Relaxed structures: F-43m BeTe(100) on Fm-3m YN(100)

4 cells of BeTe(100) on 5 of YN(100), with [01-1] along [01-3]; the film is strained by −3.2% and −3.2% in the plane and +2.7% along its normal. The learned potential PET-MAD placed the film on the substrate, for up to three pairs of terminations. DFT then relaxed up to 6 Å on each side of the interface, with the rest of the substrate held and the rest of the film rigid, and the same atoms of each slab alone.

The interface (28 Be, 50 N, 28 Te and 50 Y atoms), relaxed in r2SCAN+rVV10:
156
Lattice="3.4554 6.9108 0 -6.9108 3.4554 0 0 0 56" pbc="T T F"
Y -1.728 1.726 6.809
N -3.46 3.452 6.846
N -0.005 3.452 6.846
Y -5.183 5.181 6.809
Y -1.728 5.181 6.809
Y 1.728 5.181 6.809
N -3.46 6.907 6.846
N -0.005 6.907 6.846
N 3.451 6.907 6.846
Y -1.728 8.636 6.809
N -1.733 1.727 9.173
Y -6.907 3.456 9.19
Y -3.452 3.456 9.19
Y 0.003 3.456 9.19
N -5.188 5.182 9.173
N -1.733 5.182 9.173
N 1.723 5.182 9.173
Y -3.452 6.911 9.19
Y 0.003 6.911 9.19
N -1.733 8.638 9.173
N 0 0 11.643
Y -1.728 1.728 11.643
N -3.455 3.455 11.643
N 0 3.455 11.643
Y -5.183 5.183 11.643
Y -1.728 5.183 11.643
Y 1.728 5.183 11.643
N -3.455 6.911 11.643
N 0 6.911 11.643
Y -1.728 8.639 11.643
Y 0 0 14.086
N -1.728 1.728 14.086
Y -3.455 3.455 14.086
Y 0 3.455 14.086
N -5.183 5.183 14.086
N -1.728 5.183 14.086
N 1.728 5.183 14.086
Y -3.455 6.911 14.086
Y 0 6.911 14.086
N -1.728 8.639 14.086
N 0 0 16.53
Y -1.728 1.728 16.53
N -3.455 3.455 16.53
N 0 3.455 16.53
Y -5.183 5.183 16.53
Y -1.728 5.183 16.53
Y 1.728 5.183 16.53
N -3.455 6.911 16.53
N 0 6.911 16.53
Y -1.728 8.639 16.53
Y 0 0 18.973
N -1.728 1.728 18.973
Y -3.455 3.455 18.973
Y 0 3.455 18.973
N -5.183 5.183 18.973
N -1.728 5.183 18.973
N 1.728 5.183 18.973
Y -3.455 6.911 18.973
Y 0 6.911 18.973
N -1.728 8.639 18.973
N 0 0 21.416
Y -1.728 1.728 21.416
N -3.455 3.455 21.416
N 0 3.455 21.416
Y -5.183 5.183 21.416
Y -1.728 5.183 21.416
Y 1.728 5.183 21.416
N -3.455 6.911 21.416
N 0 6.911 21.416
Y -1.728 8.639 21.416
Y 0 0 23.86
N -1.728 1.728 23.86
Y -3.455 3.455 23.86
Y 0 3.455 23.86
N -5.183 5.183 23.86
N -1.728 5.183 23.86
N 1.728 5.183 23.86
Y -3.455 6.911 23.86
Y 0 6.911 23.86
N -1.728 8.639 23.86
Y -1.727 1.728 26.291
N -3.499 3.45 26.327
N 0.03 3.43 26.309
N -6.866 3.462 26.328
Y -5.188 5.173 26.325
Y -1.745 5.211 26.282
Y 1.747 5.156 26.284
N -0.029 6.937 26.308
Y -1.722 8.65 26.325
N -3.455 6.912 26.352
N -1.702 5.116 28.523
N 1.701 5.252 28.524
N -1.726 1.728 28.572
Y -0.063 3.533 28.695
Y 0.065 6.835 28.695
Y -3.349 3.447 28.763
Y -3.452 6.911 28.825
Y 3.35 6.92 28.766
N -5.157 5.203 28.901
N -1.749 8.622 28.903
Be -5.407 5.381 30.475
Be -1.492 8.446 30.477
Te 1.784 4.135 31.63
Te -1.749 6.237 31.632
Te -0.055 0.655 31.781
Te -3.389 2.818 31.778
Be 0.018 5.19 33.035
Be -1.72 1.738 33.172
Be -3.439 6.915 33.23
Be -5.175 3.465 33.268
Te -0.848 3.492 34.57
Te 0.874 6.89 34.572
Te -4.3 5.198 34.67
Te -2.585 8.638 34.67
Be 0.865 2.618 36.066
Be -2.566 4.321 36.072
Be 2.593 6.063 36.073
Be -0.839 7.765 36.066
Te 0.014 0.872 37.514
Te -3.442 2.6 37.514
Te 1.741 4.328 37.514
Te -1.714 6.055 37.514
Be -1.714 1.736 38.963
Be -5.17 3.464 38.963
Be 0.014 5.192 38.963
Be -3.442 6.919 38.963
Te -0.85 3.464 40.412
Te -4.306 5.191 40.412
Te 0.877 6.919 40.412
Te -2.578 8.647 40.412
Be 0.877 2.6 41.861
Be -2.578 4.328 41.861
Be 2.605 6.055 41.861
Be -0.85 7.783 41.861
Te 0.014 0.872 43.31
Te -3.442 2.6 43.31
Te 1.741 4.328 43.31
Te -1.714 6.055 43.31
Be -1.714 1.736 44.759
Be -5.17 3.464 44.759
Be 0.014 5.192 44.759
Be -3.442 6.919 44.759
Te -0.865 3.439 46.235
Te -4.3 5.203 46.181
Te 0.884 6.931 46.181
Te -2.592 8.622 46.235
Be 0.947 2.614 47.74
Be -2.613 4.391 47.742
Be 2.57 6.118 47.742
Be -0.78 7.797 47.74
Be -1.561 2.064 48.365
Be -3.289 7.247 48.365
Te 0.155 0.849 49.201
Te -3.562 2.704 49.205
Te 1.621 4.432 49.205
Te -1.573 6.032 49.201

The strained slab of F-43m BeTe(100) alone (28 Be and 28 Te atoms), relaxed in r2SCAN+rVV10:
56
Lattice="3.4554 6.9108 0 -6.9108 3.4554 0 0 0 30.72" pbc="T T F"
Te -0.005 0.711 6.563
Te -3.318 2.724 6.563
Te 1.865 4.451 6.563
Te -1.732 5.894 6.563
Be -5.654 5.873 7.284
Be -0.471 7.601 7.284
Be -1.637 1.767 8.045
Be -5.143 3.394 8.045
Be 0.04 5.121 8.045
Be -3.365 6.95 8.045
Te -0.824 3.457 9.585
Te -4.307 5.198 9.553
Te 0.876 6.926 9.553
Te -2.552 8.64 9.585
Be 0.887 2.601 11.02
Be -2.547 4.318 11.011
Be 2.636 6.046 11.011
Be -0.84 7.784 11.02
Te 0.02 0.875 12.458
Te -3.436 2.603 12.458
Te 1.747 4.33 12.458
Te -1.708 6.058 12.458
Be -1.708 1.739 13.907
Be -5.164 3.466 13.907
Be 0.02 5.194 13.907
Be -3.436 6.922 13.907
Te -0.844 3.466 15.356
Te -4.3 5.194 15.356
Te 0.883 6.922 15.356
Te -2.572 8.649 15.356
Be 0.883 2.603 16.805
Be -2.572 4.33 16.805
Be 2.611 6.058 16.805
Be -0.844 7.786 16.805
Te 0.02 0.875 18.254
Te -3.436 2.603 18.254
Te 1.747 4.33 18.254
Te -1.708 6.058 18.254
Be -1.708 1.739 19.703
Be -5.164 3.466 19.703
Be 0.02 5.194 19.703
Be -3.436 6.922 19.703
Te -4.294 5.206 21.126
Te 0.89 6.934 21.126
Te -0.859 3.442 21.179
Te -2.586 8.625 21.179
Be 0.953 2.617 22.684
Be -2.607 4.393 22.687
Be 2.576 6.121 22.687
Be -0.774 7.8 22.684
Be -1.555 2.067 23.309
Be -3.283 7.25 23.309
Te 0.161 0.851 24.146
Te -3.556 2.707 24.149
Te 1.628 4.434 24.149
Te -1.567 6.034 24.146

The interface (28 Be, 50 N, 28 Te and 50 Y atoms), relaxed in r2SCAN+rVV10:
156
Lattice="3.4554 6.9108 0 -6.9108 3.4554 0 0 0 60.48" pbc="T T F"
Y -1.728 1.726 7.448
Y -5.183 5.181 7.448
Y -1.728 5.181 7.448
Y 1.728 5.181 7.448
Y -1.728 8.636 7.448
N -3.46 3.452 7.485
N -0.005 3.452 7.485
N -3.46 6.907 7.485
N -0.005 6.907 7.485
N 3.451 6.907 7.485
N -1.733 1.727 9.812
Y -6.907 3.456 9.829
Y -3.452 3.456 9.829
Y 0.003 3.456 9.829
N -5.188 5.182 9.812
N -1.733 5.182 9.812
N 1.723 5.182 9.812
Y -3.452 6.911 9.829
Y 0.003 6.911 9.829
N -1.733 8.638 9.812
N 0 0 12.282
Y -1.728 1.728 12.282
N -3.455 3.455 12.282
N 0 3.455 12.282
Y -5.183 5.183 12.282
Y -1.728 5.183 12.282
Y 1.728 5.183 12.282
N -3.455 6.911 12.282
N 0 6.911 12.282
Y -1.728 8.639 12.282
Y 0 0 14.726
N -1.728 1.728 14.726
Y -3.455 3.455 14.726
Y 0 3.455 14.726
N -5.183 5.183 14.726
N -1.728 5.183 14.726
N 1.728 5.183 14.726
Y -3.455 6.911 14.726
Y 0 6.911 14.726
N -1.728 8.639 14.726
N 0 0 17.169
Y -1.728 1.728 17.169
N -3.455 3.455 17.169
N 0 3.455 17.169
Y -5.183 5.183 17.169
Y -1.728 5.183 17.169
Y 1.728 5.183 17.169
N -3.455 6.911 17.169
N 0 6.911 17.169
Y -1.728 8.639 17.169
Y 0 0 19.612
N -1.728 1.728 19.612
Y -3.455 3.455 19.612
Y 0 3.455 19.612
N -5.183 5.183 19.612
N -1.728 5.183 19.612
N 1.728 5.183 19.612
Y -3.455 6.911 19.612
Y 0 6.911 19.612
N -1.728 8.639 19.612
N 0 0 22.056
Y -1.728 1.728 22.056
N -3.455 3.455 22.056
N 0 3.455 22.056
Y -5.183 5.183 22.056
Y -1.728 5.183 22.056
Y 1.728 5.183 22.056
N -3.455 6.911 22.056
N 0 6.911 22.056
Y -1.728 8.639 22.056
Y 0 0 24.499
N -1.728 1.728 24.499
Y -3.455 3.455 24.499
Y 0 3.455 24.499
N -5.183 5.183 24.499
N -1.728 5.183 24.499
N 1.728 5.183 24.499
Y -3.455 6.911 24.499
Y 0 6.911 24.499
N -1.728 8.639 24.499
Y -1.731 1.728 26.948
Y -5.18 5.18 26.945
Y -1.724 5.176 26.949
Y 1.724 5.177 26.943
Y -1.724 8.637 26.943
N -3.451 3.451 26.955
N 0.002 3.454 26.963
N -3.457 6.906 26.964
N 0.001 6.906 26.966
N -3.457 10.357 26.962
N -1.709 1.717 29.274
Y -6.902 3.455 29.326
N -5.181 5.157 29.267
N -1.73 5.181 29.288
N 1.716 5.181 29.272
Y -3.448 6.893 29.338
N -1.74 8.625 29.265
Y -0.002 3.434 29.36
Y -3.451 3.464 29.356
Y -0.01 6.915 29.35
Te 1.811 4.326 32.316
Te -3.612 1.954 32.372
Be -2.255 1.528 34.176
Be -4.816 2.72 34.168
Be 0.496 4.566 34.176
Be -4.077 6.792 34.156
Te -0.897 3.048 35.407
Te -4.398 4.747 35.381
Te 0.809 6.507 35.514
Te -2.672 8.183 35.507
Be 0.794 2.128 36.893
Be -2.641 3.926 36.871
Be 2.543 5.648 36.956
Be -0.943 7.32 36.956
Te -3.511 2.179 38.34
Te 1.662 3.878 38.348
Te -0.054 0.445 38.382
Te -1.796 5.604 38.376
Be -1.789 1.298 39.807
Be -5.244 3.026 39.807
Be -0.061 4.754 39.807
Be -3.516 6.481 39.807
Te -0.925 3.026 41.256
Te -4.38 4.754 41.256
Te 0.803 6.481 41.256
Te -2.652 8.209 41.256
Be 0.803 2.162 42.705
Be -2.652 3.89 42.705
Be 2.531 5.617 42.705
Be -0.925 7.345 42.705
Te -0.061 0.434 44.154
Te -3.516 2.162 44.154
Te 1.667 3.89 44.154
Te -1.789 5.617 44.154
Be -1.789 1.298 45.603
Be -5.244 3.026 45.603
Be -0.061 4.754 45.603
Be -3.516 6.481 45.603
Te -0.925 3.026 47.052
Te -4.38 4.754 47.052
Te 0.803 6.481 47.052
Te -2.652 8.209 47.052
Be 0.827 2.147 48.495
Be -2.681 3.901 48.496
Be 2.502 5.629 48.496
Be -0.901 7.33 48.495
Te -0.063 0.433 49.956
Te -3.518 2.159 49.955
Te 1.665 3.887 49.955
Te -1.791 5.616 49.956
Be -1.559 1.762 51.261
Be -0.298 4.284 51.26
Be -3.287 6.945 51.261
Be -2.026 9.467 51.26
Te -0.944 3.03 53.043
Te -2.671 8.213 53.043

The strained slab of F-43m BeTe(100) alone (28 Be and 28 Te atoms), relaxed in r2SCAN+rVV10:
56
Lattice="3.4554 6.9108 0 -6.9108 3.4554 0 0 0 34.56" pbc="T T F"
Te -3.518 2.124 6.927
Te 1.666 3.852 6.925
Be -2.246 1.49 8.701
Be -4.788 2.761 8.7
Be 0.396 4.489 8.699
Be -3.975 6.673 8.7
Te -0.926 2.99 10.029
Te -4.381 4.717 10.029
Te 0.802 6.444 10.029
Te -2.654 8.172 10.029
Be 0.79 2.102 11.495
Be -2.642 3.877 11.495
Be 2.541 5.604 11.495
Be -0.938 7.285 11.495
Te -0.063 0.398 12.946
Te -3.518 2.125 12.922
Te 1.665 3.853 12.922
Te -1.79 5.581 12.946
Be -1.791 1.261 14.377
Be -5.246 2.989 14.377
Be -0.063 4.716 14.377
Be -3.518 6.444 14.377
Te -0.927 2.989 15.826
Te -4.382 4.716 15.826
Te 0.801 6.444 15.826
Te -2.655 8.172 15.826
Be 0.801 2.125 17.275
Be -2.655 3.852 17.275
Be 2.529 5.58 17.275
Be -0.927 7.308 17.275
Te -0.063 0.397 18.724
Te -3.518 2.125 18.724
Te 1.665 3.852 18.724
Te -1.791 5.58 18.724
Be -1.791 1.261 20.173
Be -5.246 2.989 20.173
Be -0.063 4.716 20.173
Be -3.518 6.444 20.173
Te -0.927 2.989 21.622
Te -4.382 4.716 21.622
Te 0.801 6.444 21.622
Te -2.655 8.172 21.622
Be 0.825 2.11 23.065
Be -2.683 3.864 23.066
Be 2.5 5.591 23.066
Be -0.903 7.293 23.065
Te -0.065 0.396 24.526
Te -3.521 2.122 24.525
Te 1.663 3.85 24.525
Te -1.793 5.579 24.526
Be -1.561 1.724 25.832
Be -0.301 4.246 25.83
Be -3.289 6.907 25.832
Be -2.028 9.429 25.83
Te -0.946 2.992 27.613
Te -2.674 8.175 27.613
